Relaxed point defects in HoFe3Ge2 (Pnma)

Each is one defect in a periodic cell, named by the atoms that it adds and removes. Nearby atoms may have rearranged, and its site needn't be the most stable one. Unless it was free, the lattice is the bulk crystal's, which may come from another functional.

One Ho vacancy (Fe48Ge32Ho15, net moment 122.6 μB), relaxed in r2SCAN:
95
Lattice="6.4431 -8.1325 0 12.8861 0 0 25.7722 0 14.1801" pbc="T T T"
Ge 10.92 -5.083 0.313
Ge 4.506 -1.03 0.34
Ge 10.949 -1.003 0.34
Ge 17.412 -5.083 0.39
Fe 12.5 -7.121 0.62
Fe 12.5 -3.044 0.62
Fe 18.958 -7.115 0.658
Fe 6.072 -3.05 0.658
Fe 15.05 -5.083 1.235
Fe 8.617 -5.083 1.295
Fe 8.607 -1.011 1.25
Fe 15.05 -1.022 1.25
Fe 10.139 -7.15 1.705
Fe 16.566 -7.104 1.722
Fe 16.566 -3.061 1.722
Fe 10.139 -3.016 1.705
Ge 14.184 -7.096 2.586
Ge 14.184 -3.07 2.586
Ge 20.747 -7.083 2.657
Ge 7.861 -3.083 2.657
Ho 12.168 -5.083 2.826
Ho 18.785 -5.083 2.923
Ho 12.256 -0.997 2.863
Ho 18.699 -1.036 2.863
Ho 15.452 -5.083 4.262
Ho 15.457 -1.075 4.264
Ho 9.014 -0.958 4.264
Ge 17.438 -7.097 4.535
Ge 23.758 -7.057 4.455
Ge 10.872 -3.109 4.455
Ge 17.438 -3.069 4.535
Fe 19.772 -7.16 5.442
Fe 26.176 -7.101 5.373
Fe 13.29 -3.065 5.373
Fe 19.772 -3.006 5.442
Fe 24.642 -5.083 5.812
Fe 11.793 -1.051 5.848
Fe 18.236 -0.982 5.848
Fe 18.308 -5.083 5.904
Ge 20.836 -5.083 6.189
Fe 22.157 -7.129 6.414
Fe 22.157 -3.036 6.414
Fe 28.591 -7.104 6.484
Fe 15.705 -3.061 6.484
Ge 27.011 -5.083 6.766
Ge 14.137 -1.046 6.766
Ge 20.58 -0.987 6.766
Ge 24.477 -7.099 7.394
Ge 30.942 -7.105 7.415
Ge 18.056 -3.06 7.415
Ge 24.477 -3.067 7.394
Fe 22.88 -5.083 7.682
Fe 29.369 -5.083 7.726
Fe 16.492 -1.023 7.695
Fe 22.935 -1.01 7.695
Fe 33.296 -7.08 8.244
Fe 20.41 -3.086 8.244
Fe 26.801 -7.111 8.339
Fe 26.801 -3.055 8.339
Fe 25.303 -5.083 8.779
Fe 18.866 -1.035 8.794
Fe 25.309 -0.998 8.794
Fe 31.709 -5.083 8.856
Ge 34.097 -5.083 9.608
Ge 27.664 -5.083 9.68
Ge 21.228 -1.028 9.656
Ge 27.672 -1.005 9.656
Ho 29.633 -7.115 9.935
Ho 36.091 -7.113 9.916
Ho 23.205 -3.053 9.916
Ho 29.633 -3.051 9.935
Ho 32.885 -7.102 11.344
Ho 32.885 -3.064 11.344
Ho 26.428 -7.127 11.358
Ho 26.428 -3.039 11.358
Ge 30.901 -5.083 11.619
Ge 37.351 -5.083 11.59
Ge 24.466 -1.004 11.597
Ge 30.909 -1.029 11.597
Fe 28.548 -5.083 12.498
Fe 34.99 -5.083 12.464
Fe 28.554 -1.016 12.496
Fe 34.997 -1.018 12.496
Fe 36.496 -7.121 12.942
Fe 36.496 -3.045 12.942
Fe 30.064 -7.107 12.971
Fe 30.064 -3.058 12.971
Fe 32.621 -5.083 13.599
Fe 39.043 -5.083 13.562
Fe 26.17 -1.005 13.573
Fe 32.613 -1.028 13.573
Ge 34.174 -7.104 13.884
Ge 40.615 -7.115 13.868
Ge 27.729 -3.051 13.868
Ge 34.174 -3.062 13.884

One Fe vacancy (Fe47Ge32Ho16, net moment 119.4 μB), relaxed in r2SCAN:
95
Lattice="6.4431 -8.1325 0 12.8861 0 0 25.7722 0 14.1801" pbc="T T T"
Ge 17.389 -5.083 0.315
Ge 4.498 -1.015 0.313
Ge 10.941 -1.018 0.313
Ge 10.86 -5.083 0.395
Fe 12.495 -7.118 0.625
Fe 18.915 -7.122 0.592
Fe 6.029 -3.044 0.592
Fe 12.495 -3.047 0.625
Fe 15.071 -5.083 1.243
Fe 8.591 -1.022 1.198
Fe 15.034 -1.011 1.198
Fe 16.567 -7.129 1.694
Fe 16.567 -3.037 1.694
Fe 10.185 -7.154 1.763
Fe 10.185 -3.011 1.763
Ge 20.675 -7.085 2.484
Ge 7.789 -3.081 2.484
Ge 14.213 -7.126 2.57
Ge 14.213 -3.04 2.57
Ho 12.263 -5.083 2.832
Ho 18.678 -5.083 2.824
Ho 12.253 -0.999 2.831
Ho 18.696 -1.034 2.831
Ho 21.9 -5.083 4.183
Ho 9.002 -1.038 4.239
Ho 15.445 -0.995 4.239
Ho 15.448 -5.083 4.259
Ge 17.414 -7.121 4.494
Ge 23.868 -7.107 4.485
Ge 10.982 -3.058 4.485
Ge 17.414 -3.044 4.494
Fe 19.763 -7.123 5.419
Fe 26.22 -7.117 5.386
Fe 13.334 -3.048 5.386
Fe 19.763 -3.042 5.419
Fe 18.27 -5.083 5.836
Fe 24.724 -5.083 5.858
Fe 11.824 -1.024 5.851
Fe 18.267 -1.009 5.851
Fe 22.16 -7.107 6.457
Fe 28.602 -7.121 6.464
Fe 22.16 -3.058 6.457
Fe 15.716 -3.045 6.464
Ge 20.604 -5.083 6.737
Ge 27.041 -5.083 6.774
Ge 14.157 -1.016 6.766
Ge 20.6 -1.017 6.766
Ge 24.494 -7.109 7.412
Ge 30.94 -7.114 7.407
Ge 18.054 -3.051 7.407
Ge 24.494 -3.056 7.412
Fe 22.926 -5.083 7.716
Fe 29.376 -5.083 7.707
Fe 16.492 -1.008 7.707
Fe 22.935 -1.025 7.707
Fe 26.819 -7.117 8.33
Fe 33.269 -7.107 8.333
Fe 20.383 -3.058 8.333
Fe 26.819 -3.048 8.33
Fe 25.315 -5.083 8.804
Fe 31.757 -5.083 8.801
Fe 18.873 -1.015 8.789
Fe 25.316 -1.018 8.789
Ge 27.678 -5.083 9.683
Ge 34.115 -5.083 9.694
Ge 21.226 -1.026 9.679
Ge 27.669 -1.007 9.679
Ho 29.641 -7.128 9.912
Ho 36.089 -7.112 9.932
Ho 23.203 -3.054 9.932
Ho 29.641 -3.037 9.912
Ho 26.418 -7.116 11.353
Ho 32.873 -7.116 11.392
Ho 26.418 -3.049 11.353
Ho 32.873 -3.05 11.392
Ge 30.88 -5.083 11.557
Ge 37.332 -5.083 11.618
Ge 24.442 -1.023 11.615
Ge 30.885 -1.011 11.615
Fe 28.527 -5.083 12.463
Fe 34.949 -5.083 12.457
Fe 28.527 -0.99 12.501
Fe 34.97 -1.043 12.501
Fe 30.042 -7.109 12.929
Fe 30.042 -3.056 12.929
Fe 36.466 -7.089 12.976
Fe 36.466 -3.077 12.976
Fe 32.555 -5.083 13.505
Fe 39.023 -5.083 13.575
Fe 26.173 -1.016 13.559
Fe 32.616 -1.017 13.559
Ge 40.605 -7.107 13.857
Ge 27.719 -3.059 13.857
Ge 34.169 -7.018 13.954
Ge 34.169 -3.148 13.954

One Ge vacancy (Fe48Ge31Ho16, net moment 122.7 μB), relaxed in r2SCAN:
95
Lattice="6.4431 -8.1325 0 12.8861 0 0 25.7722 0 14.1801" pbc="T T T"
Ge 10.799 -5.179 0.332
Ge 17.377 -5.086 0.323
Ge 10.934 -1.012 0.323
Ge 4.356 -0.919 0.332
Fe 19.015 -7.115 0.539
Fe 12.498 -7.115 0.576
Fe 12.484 -3.074 0.634
Fe 6.041 -3.024 0.634
Fe 8.458 -4.974 1.218
Fe 14.901 -1.124 1.218
Fe 15.044 -5.096 1.25
Fe 8.601 -1.001 1.25
Fe 16.547 -7.115 1.696
Fe 10.126 -3.058 1.73
Fe 16.569 -3.04 1.73
Ge 20.77 -7.115 2.343
Ge 14.152 -7.115 2.589
Ge 14.179 -3.065 2.62
Ge 7.736 -3.033 2.62
Ho 12.199 -5.09 2.816
Ho 18.69 -5.123 2.828
Ho 12.247 -0.974 2.828
Ho 18.642 -1.008 2.816
Ho 21.891 -5.127 4.249
Ho 15.448 -0.971 4.249
Ho 15.443 -5.097 4.261
Ho 9 -1 4.261
Ge 17.43 -7.115 4.525
Ge 10.968 -3.049 4.481
Ge 17.411 -3.049 4.481
Ge 23.909 -7.115 4.618
Fe 26.253 -7.115 5.423
Fe 19.781 -3.06 5.369
Fe 13.338 -3.038 5.369
Fe 19.756 -7.115 5.498
Fe 18.27 -5.075 5.846
Fe 11.827 -1.022 5.846
Fe 24.738 -5.057 5.876
Fe 18.295 -1.041 5.876
Fe 22.153 -7.115 6.516
Fe 28.61 -7.115 6.484
Fe 22.17 -3.058 6.459
Fe 15.727 -3.04 6.459
Ge 20.601 -5.078 6.785
Ge 27.056 -5.068 6.784
Ge 14.158 -1.02 6.785
Ge 20.613 -1.03 6.784
Ge 24.505 -7.115 7.407
Ge 30.948 -7.115 7.425
Ge 18.067 -3.057 7.414
Ge 24.51 -3.041 7.414
Fe 22.943 -5.073 7.726
Fe 29.394 -5.074 7.714
Fe 16.5 -1.025 7.726
Fe 22.951 -1.024 7.714
Fe 26.827 -7.115 8.336
Fe 20.398 -3.057 8.339
Fe 26.841 -3.041 8.339
Fe 33.264 -7.115 8.377
Fe 25.333 -5.072 8.793
Fe 31.771 -5.074 8.817
Fe 18.89 -1.026 8.793
Fe 25.328 -1.023 8.817
Ge 27.693 -5.085 9.675
Ge 34.125 -5.092 9.71
Ge 21.25 -1.013 9.675
Ge 27.682 -1.006 9.71
Ho 29.674 -7.115 9.929
Ho 36.105 -7.115 9.912
Ho 29.652 -3.051 9.93
Ho 23.209 -3.047 9.93
Ho 26.454 -7.115 11.348
Ho 26.429 -3.062 11.346
Ho 32.872 -3.036 11.346
Ho 32.96 -7.115 11.51
Ge 30.922 -5.085 11.594
Ge 37.352 -5.075 11.58
Ge 24.479 -1.013 11.594
Ge 30.909 -1.023 11.58
Fe 28.556 -5.076 12.469
Fe 34.977 -5.087 12.497
Fe 28.534 -1.011 12.497
Fe 34.999 -1.022 12.469
Fe 30.056 -7.115 12.93
Fe 36.617 -7.115 12.875
Fe 36.517 -3.06 12.96
Fe 30.074 -3.038 12.96
Fe 32.616 -5.055 13.565
Fe 39.017 -5.093 13.566
Fe 26.173 -1.043 13.565
Fe 32.574 -1.005 13.566
Ge 40.631 -7.115 13.853
Ge 27.724 -3.087 13.858
Ge 34.167 -3.011 13.858
Fe 34.503 -7.115 14.09
